Relaxed structures: MnPt7

Biaxial strain was applied to MnPt7 in the (001) plane. Positive strain is tensile. The atoms and the rest of the lattice relaxed, so that the only stress is the imposed one.

MnPt7 (Cmmm), -1.5% biaxial strain in the (001) plane, spin-polarized, relaxed in PBEsol (VASP):
{"group": "Cmmm", "cell": {"a": 5.397, "b": 10.914, "c": 3.968}, "sites": [["Mn", "2a", 0, 0, 0], ["Pt", "2b", 0, 0.5, 0], ["Pt", "4i", 0, 0.243, 0], ["Pt", "8q", 0.2488, 0.1232, 0.5]]}

MnPt7 (Cmmm), -0.75% biaxial strain in the (001) plane, spin-polarized, relaxed in PBEsol (VASP):
{"group": "Cmmm", "cell": {"a": 5.438, "b": 10.997, "c": 3.931}, "sites": [["Mn", "2a", 0, 0, 0], ["Pt", "2b", 0, 0.5, 0], ["Pt", "4i", 0, 0.2432, 0], ["Pt", "8q", 0.2488, 0.123, 0.5]]}

MnPt7 (Cmmm), +0.75% biaxial strain in the (001) plane, spin-polarized, relaxed in PBEsol (VASP):
{"group": "Cmmm", "cell": {"a": 5.52, "b": 11.163, "c": 3.855}, "sites": [["Mn", "2a", 0, 0, 0], ["Pt", "2b", 0, 0.5, 0], ["Pt", "4i", 0, 0.2435, 0], ["Pt", "8q", 0.2488, 0.1227, 0.5]]}

MnPt7 (Cmmm), +1.5% biaxial strain in the (001) plane, spin-polarized, relaxed in PBEsol (VASP):
{"group": "Cmmm", "cell": {"a": 5.561, "b": 11.246, "c": 3.817}, "sites": [["Mn", "2a", 0, 0, 0], ["Pt", "2b", 0, 0.5, 0], ["Pt", "4i", 0, 0.2436, 0], ["Pt", "8q", 0.2489, 0.1225, 0.5]]}

MnPt7 (Cmmm), +1.5% biaxial strain in the (001) plane, other dimensions held, spin-polarized, relaxed in PBEsol (VASP):
{"group": "Cmmm", "cell": {"a": 5.561, "b": 11.246, "c": 3.893}, "sites": [["Mn", "2a", 0, 0, 0], ["Pt", "2b", 0, 0.5, 0], ["Pt", "4i", 0, 0.2431, 0], ["Pt", "8q", 0.2493, 0.1228, 0.5]]}
